Relaxed structures: BaZnAl3

In BaZnAl3, one Al atom in 15 (5-fold site) was replaced by Ge, Cd or Sn. All runs used one cell of 25 atoms, in which the atoms and the lattice relaxed.

BaZnAl3 (I4mm), relaxed in r2SCAN:
{"group": "I4mm", "cell": {"a": 4.449, "c": 11.477}, "sites": [["Al", "2a", 0, 0, 0.3831], ["Al", "4b", 0, 0.5, 0.2454], ["Ba", "2a", 0, 0, 0.9988], ["Zn", "2a", 0, 0, 0.6174]]}

BaZnAl3 (I4mm), relaxed in PBEsol:
{"group": "I4mm", "cell": {"a": 4.413, "c": 11.301}, "sites": [["Al", "2a", 0, 0, 0.3852], ["Al", "4b", 0, 0.5, 0.245], ["Ba", "2a", 0, 0, 0.9977], ["Zn", "2a", 0, 0, 0.6172]]}

BaZnAl3 (I4mm), relaxed in HSE06:
{"group": "I4mm", "cell": {"a": 4.437, "c": 11.593}, "sites": [["Al", "2a", 0, 0, 0.3833], ["Al", "4b", 0, 0.5, 0.2465], ["Ba", "2a", 0, 0, 0.9986], ["Zn", "2a", 0, 0, 0.6153]]}

Ge substituting for Al (5-fold site) in BaZnAl3 (I4mm), 1 in 15, relaxed in r2SCAN:
{"group": "I4", "cell": {"a": 9.935, "c": 11.433}, "sites": [["Al", "4b", 0, 0.5, 0.2544], ["Al", "8c", 0.0993, 0.8013, 0.7556], ["Al", "8c", 0.0996, 0.2999, 0.116], ["Al", "8c", 0.1006, 0.7972, 0.2542], ["Ba", "2a", 0, 0, 0.0028], ["Ba", "8c", 0.0982, 0.2973, 0.5018], ["Ge", "2a", 0, 0, 0.6194], ["Zn", "2a", 0, 0, 0.3766], ["Zn", "8c", 0.0994, 0.2993, 0.8829]]}

Ge substituting for Al (5-fold site) in BaZnAl3 (I4mm), 1 in 15, relaxed in PBEsol:
{"group": "I4", "cell": {"a": 9.863, "c": 11.236}, "sites": [["Al", "4b", 0, 0.5, 0.2548], ["Al", "8c", 0.0993, 0.801, 0.7553], ["Al", "8c", 0.0995, 0.2995, 0.1139], ["Al", "8c", 0.0998, 0.7989, 0.2552], ["Ba", "2a", 0, 0, 0.003], ["Ba", "8c", 0.0983, 0.2979, 0.5032], ["Ge", "2a", 0, 0, 0.6165], ["Zn", "2a", 0, 0, 0.3811], ["Zn", "8c", 0.0998, 0.2994, 0.8823]]}

Ge substituting for Al (5-fold site) in BaZnAl3 (I4mm), 1 in 15, relaxed in HSE06:
{"group": "I4", "cell": {"a": 9.903, "c": 11.552}, "sites": [["Al", "4b", 0, 0.5, 0.2532], ["Al", "8c", 0.0992, 0.8014, 0.754], ["Al", "8c", 0.0998, 0.2996, 0.1155], ["Al", "8c", 0.1002, 0.7979, 0.2536], ["Ba", "2a", 0, 0, 0.0029], ["Ba", "8c", 0.0983, 0.298, 0.5023], ["Ge", "2a", 0, 0, 0.618], ["Zn", "2a", 0, 0, 0.3808], ["Zn", "8c", 0.0995, 0.2992, 0.8849]]}

Cd substituting for Al (5-fold site) in BaZnAl3 (I4mm), 1 in 15, relaxed in r2SCAN:
{"group": "I4", "cell": {"a": 9.975, "c": 11.557}, "sites": [["Al", "4b", 0, 0.5, 0.2543], ["Al", "8c", 0.0979, 0.2994, 0.1164], ["Al", "8c", 0.1015, 0.8002, 0.2534], ["Al", "8c", 0.1048, 0.7909, 0.7576], ["Ba", "2a", 0, 0, 0.9962], ["Ba", "8c", 0.0992, 0.2987, 0.5014], ["Cd", "2a", 0, 0, 0.6229], ["Zn", "2a", 0, 0, 0.3776], ["Zn", "8c", 0.0998, 0.3003, 0.8822]]}

Cd substituting for Al (5-fold site) in BaZnAl3 (I4mm), 1 in 15, relaxed in PBEsol:
{"group": "I4", "cell": {"a": 9.887, "c": 11.385}, "sites": [["Al", "4b", 0, 0.5, 0.2545], ["Al", "8c", 0.0985, 0.2993, 0.1142], ["Al", "8c", 0.1009, 0.8004, 0.254], ["Al", "8c", 0.1039, 0.7923, 0.7577], ["Ba", "2a", 0, 0, 0.9972], ["Ba", "8c", 0.0994, 0.2995, 0.502], ["Cd", "2a", 0, 0, 0.621], ["Zn", "2a", 0, 0, 0.3801], ["Zn", "8c", 0.1002, 0.3004, 0.8827]]}

Cd substituting for Al (5-fold site) in BaZnAl3 (I4mm), 1 in 15, relaxed in HSE06:
{"group": "I4", "cell": {"a": 9.985, "c": 11.611}, "sites": [["Al", "4b", 0, 0.5, 0.2531], ["Al", "8c", 0.0979, 0.2994, 0.1163], ["Al", "8c", 0.1013, 0.8006, 0.2525], ["Al", "8c", 0.1049, 0.7905, 0.7567], ["Ba", "2a", 0, 0, 0.9963], ["Ba", "8c", 0.0998, 0.2993, 0.5017], ["Cd", "2a", 0, 0, 0.623], ["Zn", "2a", 0, 0, 0.3804], ["Zn", "8c", 0.0999, 0.3006, 0.8838]]}

Sn substituting for Al (5-fold site) in BaZnAl3 (I4mm), 1 in 15, relaxed in r2SCAN:
{"group": "I4", "cell": {"a": 10.018, "c": 11.468}, "sites": [["Al", "4b", 0, 0.5, 0.2541], ["Al", "8c", 0.0975, 0.2994, 0.1154], ["Al", "8c", 0.1015, 0.7977, 0.2534], ["Al", "8c", 0.105, 0.7903, 0.7597], ["Ba", "2a", 0, 0, 0.9983], ["Ba", "8c", 0.0997, 0.2999, 0.5012], ["Sn", "2a", 0, 0, 0.6208], ["Zn", "2a", 0, 0, 0.3716], ["Zn", "8c", 0.1, 0.301, 0.8829]]}

Sn substituting for Al (5-fold site) in BaZnAl3 (I4mm), 1 in 15, relaxed in PBEsol:
{"group": "I4", "cell": {"a": 9.935, "c": 11.291}, "sites": [["Al", "4b", 0, 0.5, 0.2543], ["Al", "8c", 0.0978, 0.2992, 0.1132], ["Al", "8c", 0.1008, 0.7986, 0.2539], ["Al", "8c", 0.1047, 0.7906, 0.7601], ["Ba", "2a", 0, 0, 0.999], ["Ba", "8c", 0.0997, 0.3003, 0.5024], ["Sn", "2a", 0, 0, 0.6186], ["Zn", "2a", 0, 0, 0.3741], ["Zn", "8c", 0.1003, 0.3012, 0.8827]]}

Sn substituting for Al (5-fold site) in BaZnAl3 (I4mm), 1 in 15, relaxed in HSE06:
{"group": "I4", "cell": {"a": 9.972, "c": 11.621}, "sites": [["Al", "4b", 0, 0.5, 0.2529], ["Al", "8c", 0.0977, 0.2994, 0.1148], ["Al", "8c", 0.1012, 0.7977, 0.2524], ["Al", "8c", 0.1048, 0.7905, 0.7586], ["Ba", "2a", 0, 0, 0.9986], ["Ba", "8c", 0.1002, 0.3004, 0.5012], ["Sn", "2a", 0, 0, 0.6199], ["Zn", "2a", 0, 0, 0.3753], ["Zn", "8c", 0.1, 0.3012, 0.8855]]}
